Relaxed crystal structures

NbSeO4 (Pmm2), relaxed in r2SCAN+rVV10:
{"group": "Pmm2", "cell": {"a": 3.798, "b": 6.682, "c": 3.967}, "sites": [["Nb", "1a", 0, 0, 0], ["Se", "1b", 0, 0.5, 0.3018], ["O", "1a", 0, 0, 0.5482], ["O", "1c", 0.5, 0, 0.0727], ["O", "2g", 0, 0.3108, 0.0205]]}

NbSeO4 (Cmm2), relaxed in r2SCAN+rVV10:
{"group": "Cmm2", "cell": {"a": 7.428, "b": 13.114, "c": 3.956}, "sites": [["Nb", "4c", 0.25, 0.25, 0], ["O", "4c", 0.25, 0.25, 0.5455], ["O", "4e", 0, 0.2852, 0.0659], ["Se", "4d", 0.1815, 0, 0.3016], ["O", "8f", 0.1833, 0.0964, 0.0203]]}

NbSeO4 (P21/c), relaxed in r2SCAN+rVV10:
{"group": "P2_1/c", "cell": {"a": 3.768, "b": 10.803, "c": 9.053, "beta": 89.14}, "sites": [["Nb", "4e", 0.002, 0.0936, 0.1219], ["O", "4e", 0.5072, 0.1104, 0.1625], ["O", "4e", -0.0043, 0.9117, 0.085], ["O", "4e", -0.0006, 0.0253, 0.355], ["O", "4e", 0.0301, 0.2827, 0.1219], ["Se", "4e", 0.2595, 0.903, 0.3979]]}

ZrO(SeO3) (P21/c), no spin, relaxed in r2SCAN+rVV10:
{"group": "P2_1/c", "cell": {"a": 3.966, "b": 11.179, "c": 8.786, "beta": 110.73}, "sites": [["Zr", "4e", 0.0246, 0.1299, 0.1293], ["O", "4e", 0.5249, 0.1611, 0.1295], ["O", "4e", 0.1628, 0.926, 0.1155], ["O", "4e", 0.166, 0.0417, 0.3553], ["O", "4e", 0.0589, 0.3178, 0.172], ["Se", "4e", 0.2993, 0.8993, 0.3261]]}

NbSeO4 (P1), relaxed in r2SCAN+rVV10:
{"group": "P1", "cell": {"a": 39.2, "b": 4.894, "c": 5.525, "alpha": 89.81, "beta": 95.91, "gamma": 90.9}, "sites": [["Nb", "1a", 0.0455, 0.249, 0.1846], ["Nb", "1a", 0.0445, 0.7612, 0.6839], ["Nb", "1a", 0.1144, 0.272, 0.6034], ["Nb", "1a", 0.1147, 0.7588, 0.103], ["Nb", "1a", 0.2032, 0.7657, 0.9984], ["Nb", "1a", 0.203, 0.2826, 0.4981], ["Nb", "1a", 0.2727, 0.7916, 0.4182], ["Nb", "1a", 0.2729, 0.2769, 0.9186], ["Nb", "1a", 0.3615, 0.2873, 0.8142], ["Nb", "1a", 0.361, 0.8006, 0.3135], ["Nb", "1a", 0.4313, 0.3061, 0.2289], ["Nb", "1a", 0.4308, 0.7991, 0.7258], ["O", "1a", 0.0016, 0.1095, 0.2281], ["O", "1a", 0.0022, 0.9071, 0.7328], ["O", "1a", 0.0364, 0.4508, 0.9097], ["O", "1a", 0.0372, 0.5679, 0.4031], ["O", "1a", 0.067, 0.0836, 0.5366], ["O", "1a", 0.0671, 0.9365, 0.0353], ["O", "1a", 0.0954, 0.4383, 0.2444], ["O", "1a", 0.0952, 0.5845, 0.7453], ["O", "1a", 0.1261, 0.0742, 0.8727], ["O", "1a", 0.1258, 0.9563, 0.3728], ["O", "1a", 0.16, 0.6213, 1.0466], ["O", "1a", 0.1599, 0.4177, 0.5453], ["O", "1a", 0.1946, 0.9673, 0.7237], ["O", "1a", 0.1947, 0.0806, 0.2238], ["O", "1a", 0.2252, 0.6007, 0.3507], ["O", "1a", 0.2252, 0.4549, 0.8505], ["O", "1a", 0.2535, 0.9591, 1.0611], ["O", "1a", 0.2535, 0.1031, 0.5614], ["O", "1a", 0.2841, 0.5928, 0.6872], ["O", "1a", 0.284, 0.4769, 0.1874], ["O", "1a", 0.3184, 0.1407, 0.864], ["O", "1a", 0.3181, 0.9381, 0.3609], ["O", "1a", 0.3524, 0.4871, 0.5393], ["O", "1a", 0.3523, 0.5985, 1.0403], ["O", "1a", 0.384, 0.1152, 1.1642], ["O", "1a", 0.3834, 0.9761, 0.6632], ["O", "1a", 0.4109, 0.4823, 0.8799], ["O", "1a", 0.4115, 0.6119, 0.3806], ["O", "1a", 0.4442, 0.0922, 0.4909], ["O", "1a", 0.4433, 1.0027, 0.9919], ["O", "1a", 0.4756, 0.6187, 0.7162], ["O", "1a", 0.475, 0.4764, 1.1813], ["Se", "1a", 0.5044, 0.5752, 0.9763], ["O", "1a", 0.5233, 0.288, 0.93], ["Se", "1a", 0.961, 0.2502, 0.311], ["Se", "1a", 0.9557, 0.8393, 0.7408], ["O", "1a", 0.9458, 0.9281, 0.4203], ["O", "1a", 0.9759, 0.4113, 0.5528], ["O", "1a", 0.9433, 0.1008, 0.879], ["O", "1a", 0.875, 0.2322, 0.7054], ["O", "1a", 0.8718, 0.7358, 0.5786], ["Se", "1a", 0.8667, 0.5401, 0.861], ["O", "1a", 0.9033, 0.5899, 0.0112], ["Se", "1a", 0.8455, 0.0263, 0.4992], ["O", "1a", 0.8567, 0.0919, 0.2329], ["O", "1a", 0.7731, 0.3438, 0.0189], ["O", "1a", 0.777, 0.8475, 0.1507], ["Se", "1a", 0.7672, 0.5354, 0.2994], ["O", "1a", 0.803, 0.4959, 0.4614], ["Se", "1a", 0.7471, 0.0472, -0.0576], ["O", "1a", 0.7578, -0.0139, 0.6749], ["O", "1a", 0.6762, 0.1908, 0.6159], ["O", "1a", 0.6698, 0.6923, 0.4653], ["Se", "1a", 0.6675, 0.5084, 0.7587], ["O", "1a", 0.7047, 0.5649, 0.8994], ["Se", "1a", 0.6465, 0.0024, 0.394], ["O", "1a", 0.6593, 0.0748, 0.1336], ["Se", "1a", 0.587, 0.4653, 0.4113], ["Se", "1a", 0.57, 0.8006, 0.6855], ["Se", "1a", 0.5474, 0.1057, 0.3797]]}

SeO2 (P42/mbc), no spin, relaxed in r2SCAN+rVV10:
{"group": "P4_2/mbc", "cell": {"a": 8.283, "c": 5.065}, "sites": [["Se", "8h", 0.1352, 0.207, 0], ["O", "8g", 0.3622, 0.8622, 0.25], ["O", "8h", 0.4414, 0.3278, 0]]}

Nb2O3(SeO3)2 (R32), no spin, relaxed in r2SCAN+rVV10:
{"group": "R32", "cell": {"a": 5.166, "c": 24.134}, "sites": [["Nb", "6c", 0, 0, 0.3764], ["Se", "6c", 0, 0, 0.1251], ["O", "9d", 0.3953, 0, 0], ["O", "18f", 0.2653, 0.3211, 0.0951]]}

Nb2O4(SeO3) (P-1), no spin, relaxed in r2SCAN+rVV10:
{"group": "P-1", "cell": {"a": 5.462, "b": 5.042, "c": 10.978, "alpha": 92.84, "beta": 98.83, "gamma": 61.89}, "sites": [["Nb", "2i", 0.0535, 0.7388, 0.9199], ["Nb", "2i", 0.628, 0.413, 0.7521], ["O", "2i", 0.2412, 0.948, 0.9828], ["O", "2i", 0.8509, 0.9894, 0.7777], ["O", "2i", 0.3461, 0.4382, 0.8373], ["O", "2i", 0.8203, 0.5, 0.9026], ["O", "2i", 0.9319, 0.381, 0.6501], ["O", "2i", 0.4137, 0.3083, 0.596], ["O", "2i", 0.398, 0.8467, 0.6925], ["Se", "2i", 0.2131, 0.1308, 0.584]]}

NbSeO4 (P1), relaxed in r2SCAN+rVV10:
{"group": "P1", "cell": {"a": 5.282, "b": 5.186, "c": 45.765, "alpha": 89.4, "beta": 88.7, "gamma": 60.36}, "sites": [["Nb", "1a", 0.667, 0.467, 0.095], ["Nb", "1a", 0.3356, 0.1422, 0.0498], ["Se", "1a", -0.0033, 0.7961, 0.1377], ["Se", "1a", 0.0089, 0.8134, 0.0066], ["O", "1a", 0.4151, 0.8032, 0.0719], ["O", "1a", 0.5984, 0.2108, 0.0714], ["O", "1a", 0.0038, 0.3979, 0.0728], ["O", "1a", 0.9277, 0.1189, 0.1213], ["O", "1a", 0.7388, 0.733, 0.1231], ["O", "1a", 0.3096, 0.5445, 0.1205], ["O", "1a", 0.0672, 0.0748, 0.0222], ["O", "1a", 0.2538, 0.4986, 0.0234], ["O", "1a", 0.6801, 0.8834, 0.0208], ["Nb", "1a", -0.029, 0.7443, 0.2603], ["Nb", "1a", 0.9206, 0.2192, 0.2981], ["Nb", "1a", 0.6503, 0.3888, 0.2192], ["Nb", "1a", 0.2426, 0.5719, 0.3393], ["O", "1a", 0.2089, 0.9032, 0.2749], ["O", "1a", 0.682, 0.0588, 0.2831], ["O", "1a", 0.873, 0.9673, 0.2259], ["O", "1a", 0.0208, -0.0046, 0.3321], ["O", "1a", 0.3345, 0.4319, 0.2393], ["O", "1a", 0.5549, 0.5291, 0.3182], ["O", "1a", 0.8098, 0.4726, 0.2549], ["O", "1a", 0.0814, 0.4895, 0.3029], ["O", "1a", 0.0035, 0.3426, 0.1926], ["O", "1a", 0.8842, 0.6268, 0.3647], ["O", "1a", 0.5251, 0.2558, 0.1816], ["O", "1a", 0.3719, 0.6992, 0.376], ["O", "1a", 0.4576, 0.8125, 0.2051], ["O", "1a", 0.4294, 0.1519, 0.3534], ["Se", "1a", 0.3255, 0.0811, 0.1785], ["Se", "1a", 0.565, 0.8801, 0.3798], ["Nb", "1a", 0.4981, 0.8855, 0.5104], ["Nb", "1a", 0.1743, 0.5509, 0.4651], ["Se", "1a", -0.1762, 0.2191, 0.5532], ["Se", "1a", -0.1495, 0.2158, 0.4221], ["O", "1a", 0.241, 0.2123, 0.4867], ["O", "1a", 0.423, 0.6217, 0.4885], ["O", "1a", -0.1684, 0.8033, 0.487], ["O", "1a", 0.7522, 0.5476, 0.5383], ["O", "1a", 0.5815, 0.1507, 0.5362], ["O", "1a", 0.1476, 0.9753, 0.5377], ["O", "1a", -0.0849, 0.4823, 0.4352], ["O", "1a", 0.1033, 0.9065, 0.4392], ["O", "1a", 0.5307, 0.2871, 0.4384], ["Nb", "1a", 0.4857, 0.8614, 0.6624], ["Nb", "1a", 0.1555, 0.5325, 0.624], ["O", "1a", 0.1663, 0.5291, 0.5867], ["O", "1a", 0.7946, 0.8437, 0.639], ["O", "1a", 0.1998, 0.171, 0.6393], ["O", "1a", 0.468, 0.5684, 0.6395], ["O", "1a", 0.7535, 0.5157, 0.6896], ["O", "1a", 0.5576, 0.1303, 0.6898], ["O", "1a", 0.1351, 0.9324, 0.6895], ["Se", "1a", -0.1853, 0.1912, 0.7053], ["Nb", "1a", -0.1998, 0.182, 0.8362], ["Nb", "1a", 0.4731, 0.8521, 0.791], ["Se", "1a", 0.1278, 0.512, 0.8789], ["Se", "1a", 0.1464, 0.5198, 0.7478], ["O", "1a", 0.5482, 0.5116, 0.8128], ["O", "1a", 0.7321, 0.9197, 0.8134], ["O", "1a", 0.1385, 0.1054, 0.8135], ["O", "1a", 0.0587, 0.8409, 0.864], ["O", "1a", -0.124, 0.4518, 0.8626], ["O", "1a", 0.4452, 0.2648, 0.8622], ["O", "1a", 0.2105, 0.7787, 0.763], ["O", "1a", 0.3998, 0.2015, 0.7638], ["O", "1a", -0.1748, 0.5847, 0.7632], ["Se", "1a", 0.4482, 0.985, 0.9385], ["Se", "1a", 0.7882, 0.1575, 0.9308], ["Se", "1a", 0.6666, 0.5395, 0.9657]]}

NbSeO4 (P-1), relaxed in r2SCAN+rVV10:
{"group": "P-1", "cell": {"a": 5.295, "b": 5.19, "c": 30.021, "alpha": 87.36, "beta": 90.23, "gamma": 60.47}, "sites": [["Nb", "2i", 0.9856, 0.2262, 0.0289], ["Nb", "2i", 0.3281, 0.5574, 0.0914], ["O", "2i", 0.7403, 0.0734, 0.0065], ["O", "2i", 0.104, 0.9837, 0.081], ["O", "2i", 0.6304, 0.5257, 0.0597], ["O", "2i", 0.1484, 0.4946, 0.0366], ["O", "2i", 0.9841, 0.5968, 0.1308], ["O", "2i", 0.4777, 0.6626, 0.148], ["O", "2i", 0.5227, 0.1285, 0.1131], ["Se", "2i", 0.6716, 0.8424, 0.1533], ["Nb", "2i", 0.6778, 0.768, 0.3528], ["Nb", "2i", 0.3292, 0.4616, 0.2837], ["Se", "2i", 0.0246, 0.0756, 0.4182], ["Se", "2i", -0.0179, 0.1533, 0.2184], ["O", "2i", 0.4121, 0.1105, 0.317], ["O", "2i", 0.5917, 0.5193, 0.3193], ["O", "2i", 0.0014, 0.6997, 0.3183], ["O", "2i", 0.9462, 0.4143, 0.3959], ["O", "2i", 0.7648, 1.0232, 0.3937], ["O", "2i", 0.3339, 0.8405, 0.3932], ["O", "2i", 0.0541, 0.4095, 0.2394], ["O", "2i", 0.2392, 0.8349, 0.245], ["O", "2i", 0.6697, 0.2174, 0.243], ["Se", "2i", 0.3704, 0.397, 0.4918]]}

NbSeO4 (P-1), relaxed in r2SCAN+rVV10:
{"group": "P-1", "cell": {"a": 11.21, "b": 4.794, "c": 13.822, "alpha": 93.17, "beta": 106.53, "gamma": 84.62}, "sites": [["Nb", "2i", 0.8912, 0.9665, 0.6992], ["Nb", "2i", 0.8787, 0.5078, 0.8974], ["Nb", "2i", 0.861, 0.0469, 0.0956], ["Nb", "2i", 0.8642, 0.5716, 0.3007], ["O", "2i", 0.838, 0.1569, 0.5729], ["O", "2i", 0.9786, 0.653, 0.6537], ["O", "2i", 0.8417, 0.297, 0.782], ["O", "2i", 0.9648, 0.7922, 0.8464], ["O", "2i", 0.8231, 0.2562, 0.9825], ["O", "2i", 0.9487, 0.7158, 0.0449], ["O", "2i", 0.8112, 0.3511, 0.1856], ["O", "2i", 0.9408, 0.8494, 0.243], ["O", "2i", 0.7894, 0.3711, 0.3937], ["O", "2i", 0.8921, 0.8561, 0.4263], ["O", "2i", 0.7376, 0.8258, 0.6907], ["O", "2i", 0.7249, 0.7463, 0.8725], ["O", "2i", 0.5869, 0.1716, 0.7666], ["O", "2i", 0.7084, 0.8859, 0.0794], ["O", "2i", 0.6966, 0.8061, 0.2617], ["O", "2i", 0.5383, 0.1776, 0.147], ["Se", "2i", 0.6151, 0.834, 0.7575], ["Se", "2i", 0.5917, 0.8476, 0.1423], ["Se", "2i", 0.7734, 0.0711, 0.4446], ["Se", "2i", 0.4872, 0.3273, 0.5436]]}

NbSeO4 (P1), relaxed in r2SCAN+rVV10:
{"group": "P1", "cell": {"a": 5.24, "b": 5.22, "c": 46.841, "alpha": 88.42, "beta": 88.17, "gamma": 60.02}, "sites": [["Nb", "1a", 0.667, 0.467, 0.0915], ["Nb", "1a", 0.3437, 0.1378, 0.0473], ["Se", "1a", -0.0102, 0.7955, 0.1333], ["Se", "1a", 0.0204, 0.8108, 0.005], ["O", "1a", 0.4068, 0.8001, 0.0689], ["O", "1a", 0.5963, 0.2063, 0.0694], ["O", "1a", 0.001, 0.3953, 0.0688], ["O", "1a", 0.9353, 0.1141, 0.1172], ["O", "1a", 0.7412, 0.7334, 0.1168], ["O", "1a", 0.3168, 0.5386, 0.1187], ["O", "1a", 0.0771, 0.0711, 0.0196], ["O", "1a", 0.2697, 0.4922, 0.0211], ["O", "1a", 0.692, 0.8766, 0.0198], ["Nb", "1a", 0.7098, 0.4346, 0.2138], ["Nb", "1a", 0.1841, 0.6598, 0.3529], ["Nb", "1a", 1.0411, 0.7436, 0.2563], ["Nb", "1a", -0.1459, 0.3251, 0.3102], ["Se", "1a", 0.5401, 0.9655, 0.393], ["Se", "1a", 0.3525, 0.1179, 0.1736], ["O", "1a", 0.4069, 0.241, 0.3675], ["O", "1a", 0.4811, 0.2473, 0.1993], ["O", "1a", 0.8359, 0.6971, 0.2265], ["O", "1a", 0.0582, 1.0554, 0.3395], ["O", "1a", 0.4593, 0.5315, 0.3185], ["O", "1a", 0.437, 0.5637, 0.2479], ["O", "1a", 0.4896, 0.7035, 0.3786], ["O", "1a", 0.4041, 0.7941, 0.1869], ["O", "1a", 0.9783, 0.1067, 0.2318], ["O", "1a", -0.0823, 0.6114, 0.3339], ["O", "1a", 0.9778, 0.3395, 0.1778], ["O", "1a", -0.0866, 0.8184, 0.3879], ["O", "1a", 1.0256, 0.4484, 0.2799], ["O", "1a", -0.1295, 1.0259, 0.2858], ["Nb", "1a", 0.5509, 0.9115, 0.5189], ["Nb", "1a", 0.2263, 0.5894, 0.4747], ["Se", "1a", -0.1249, 0.2369, 0.5608], ["Se", "1a", -0.0975, 0.2653, 0.4325], ["O", "1a", 0.3031, 0.2452, 0.4959], ["O", "1a", 0.4903, 0.6508, 0.4962], ["O", "1a", -0.1055, 0.8399, 0.4974], ["O", "1a", 0.8039, 0.5639, 0.5459], ["O", "1a", 0.6247, 0.1711, 0.5457], ["O", "1a", 0.1956, 0.9925, 0.5444], ["O", "1a", -0.0475, 0.5247, 0.4484], ["O", "1a", 0.1499, 0.9462, 0.4489], ["O", "1a", 0.5715, 0.3287, 0.4459], ["Nb", "1a", 0.5211, 0.8993, 0.6681], ["Nb", "1a", 0.1952, 0.5721, 0.6304], ["O", "1a", 0.2043, 0.5766, 0.594], ["O", "1a", 0.8343, 0.8848, 0.6453], ["O", "1a", 0.2341, 0.2123, 0.6454], ["O", "1a", 0.5073, 0.6102, 0.6455], ["O", "1a", 0.7889, 0.5502, 0.6947], ["O", "1a", 0.5883, 0.1684, 0.6948], ["O", "1a", 0.1701, 0.9672, 0.6947], ["Se", "1a", -0.154, 0.2261, 0.7101], ["Nb", "1a", -0.1809, 0.2054, 0.8384], ["Nb", "1a", 0.4967, 0.8791, 0.7941], ["Se", "1a", 0.143, 0.5313, 0.8801], ["Se", "1a", 0.1727, 0.5521, 0.7519], ["O", "1a", 0.5664, 0.5385, 0.8155], ["O", "1a", 0.7559, 0.9439, 0.8161], ["O", "1a", 0.1596, 0.1333, 0.8162], ["O", "1a", 0.0782, 0.859, 0.8656], ["O", "1a", -0.11, 0.4735, 0.8643], ["O", "1a", 0.463, 0.2829, 0.8639], ["O", "1a", 0.2322, 0.8095, 0.7669], ["O", "1a", 0.4268, 0.2304, 0.7675], ["O", "1a", -0.1516, 0.6137, 0.7669], ["Se", "1a", 0.4698, 0.9894, 0.9377], ["Se", "1a", 0.8137, 0.1636, 0.9311], ["Se", "1a", 0.6801, 0.5446, 0.9648]]}

NbSeO4 (Pnma), relaxed in r2SCAN+rVV10:
{"group": "Pnma", "cell": {"a": 5.847, "b": 7.34, "c": 15.813}, "sites": [["Nb", "8d", 0.1834, 0.0057, 0.1809], ["Se", "4c", 0.1639, 0.25, 0.9541], ["Se", "4c", 0.2346, 0.25, 0.4978], ["O", "4c", 0.1541, 0.25, 0.134], ["O", "4c", 0.3007, 0.25, 0.7045], ["O", "8d", 0.0258, 0.5536, 0.7297], ["O", "8d", 0.1136, 0.0639, 0.8938], ["O", "8d", 0.1824, 0.0664, 0.5609]]}

NbSeO4 (Pnma), relaxed in HSE06+D3:
{"group": "Pnma", "cell": {"a": 5.802, "b": 7.296, "c": 15.763}, "sites": [["Nb", "8d", 0.1797, 0.0054, 0.1808], ["Se", "4c", 0.1633, 0.25, 0.9549], ["Se", "4c", 0.239, 0.25, 0.4986], ["O", "4c", 0.1511, 0.25, 0.1342], ["O", "4c", 0.305, 0.25, 0.7039], ["O", "8d", 0.0306, 0.5526, 0.7304], ["O", "8d", 0.1165, 0.0643, 0.8945], ["O", "8d", 0.1842, 0.067, 0.5613]]}

NbSeO4 (P1), relaxed in HSE06+D3:
{"group": "P1", "cell": {"a": 5.242, "b": 5.21, "c": 46.742, "alpha": 88.53, "beta": 87.89, "gamma": 60.1}, "sites": [["Nb", "1a", 0.667, 0.467, 0.0915], ["Nb", "1a", 0.3461, 0.1354, 0.0474], ["Se", "1a", -0.0122, 0.7979, 0.1332], ["Se", "1a", 0.0256, 0.8052, 0.0052], ["O", "1a", 0.4148, 0.7987, 0.0691], ["O", "1a", 0.5876, 0.2133, 0.0698], ["O", "1a", 0.0009, 0.3861, 0.0687], ["O", "1a", 0.926, 0.1168, 0.1173], ["O", "1a", 0.7498, 0.7262, 0.1166], ["O", "1a", 0.3167, 0.5485, 0.1189], ["O", "1a", 0.0925, 0.0575, 0.0196], ["O", "1a", 0.2675, 0.4867, 0.0211], ["O", "1a", 0.6985, 0.88, 0.0204], ["Nb", "1a", 0.7143, 0.4354, 0.2144], ["Nb", "1a", 0.2066, 0.6539, 0.3546], ["Nb", "1a", 0.043, 0.745, 0.2571], ["Nb", "1a", -0.1204, 0.3153, 0.3117], ["Se", "1a", 0.5598, 0.9631, 0.3946], ["Se", "1a", 0.3597, 0.1179, 0.1743], ["O", "1a", 0.424, 0.2417, 0.3701], ["O", "1a", 0.4911, 0.2491, 0.199], ["O", "1a", 0.8349, 0.6965, 0.2281], ["O", "1a", 0.087, 0.0422, 0.3402], ["O", "1a", 0.4917, 0.5176, 0.321], ["O", "1a", 0.4321, 0.5677, 0.2478], ["O", "1a", 0.5061, 0.7058, 0.3802], ["O", "1a", 0.4146, 0.7962, 0.1878], ["O", "1a", 0.9718, 0.1099, 0.2326], ["O", "1a", -0.0483, 0.5958, 0.3355], ["O", "1a", 0.9894, 0.3386, 0.1791], ["O", "1a", -0.0713, 0.8197, 0.3889], ["O", "1a", 0.034, 0.4514, 0.2811], ["O", "1a", -0.111, 0.0239, 0.287], ["Nb", "1a", 0.5754, 0.905, 0.5211], ["Nb", "1a", 0.2531, 0.5817, 0.477], ["Se", "1a", -0.1036, 0.2327, 0.5629], ["Se", "1a", -0.0682, 0.2564, 0.435], ["O", "1a", 0.3395, 0.2366, 0.4979], ["O", "1a", 0.5097, 0.6505, 0.4984], ["O", "1a", -0.0777, 0.823, 0.5], ["O", "1a", 0.8144, 0.5616, 0.5485], ["O", "1a", 0.655, 0.1577, 0.548], ["O", "1a", 0.2167, 0.9988, 0.5464], ["O", "1a", -0.0109, 0.5095, 0.4508], ["O", "1a", 0.1684, 0.9393, 0.4515], ["O", "1a", 0.5991, 0.3301, 0.4481], ["Nb", "1a", 0.5353, 0.9, 0.6691], ["Nb", "1a", 0.2114, 0.5714, 0.6314], ["O", "1a", 0.2238, 0.5744, 0.5952], ["O", "1a", 0.8496, 0.8785, 0.6463], ["O", "1a", 0.2559, 0.2114, 0.6464], ["O", "1a", 0.5169, 0.6149, 0.6466], ["O", "1a", 0.7952, 0.552, 0.6957], ["O", "1a", 0.6081, 0.1635, 0.6957], ["O", "1a", 0.1823, 0.9758, 0.6957], ["Se", "1a", -0.142, 0.2286, 0.7109], ["Nb", "1a", -0.1755, 0.2123, 0.8396], ["Nb", "1a", 0.5043, 0.8845, 0.7956], ["Se", "1a", 0.1461, 0.5399, 0.8813], ["Se", "1a", 0.1829, 0.5556, 0.7535], ["O", "1a", 0.5819, 0.5438, 0.8168], ["O", "1a", 0.7551, 0.9572, 0.8174], ["O", "1a", 0.1669, 0.1308, 0.8176], ["O", "1a", 0.0732, 0.8679, 0.8669], ["O", "1a", -0.0986, 0.4732, 0.8657], ["O", "1a", 0.4663, 0.2996, 0.865], ["O", "1a", 0.2495, 0.8063, 0.7684], ["O", "1a", 0.4276, 0.2351, 0.769], ["O", "1a", -0.1425, 0.6264, 0.7683], ["Se", "1a", 0.4664, 1.0029, 0.9388], ["Se", "1a", 0.8007, 0.1754, 0.9324], ["Se", "1a", 0.6725, 0.5586, 0.9656]]}
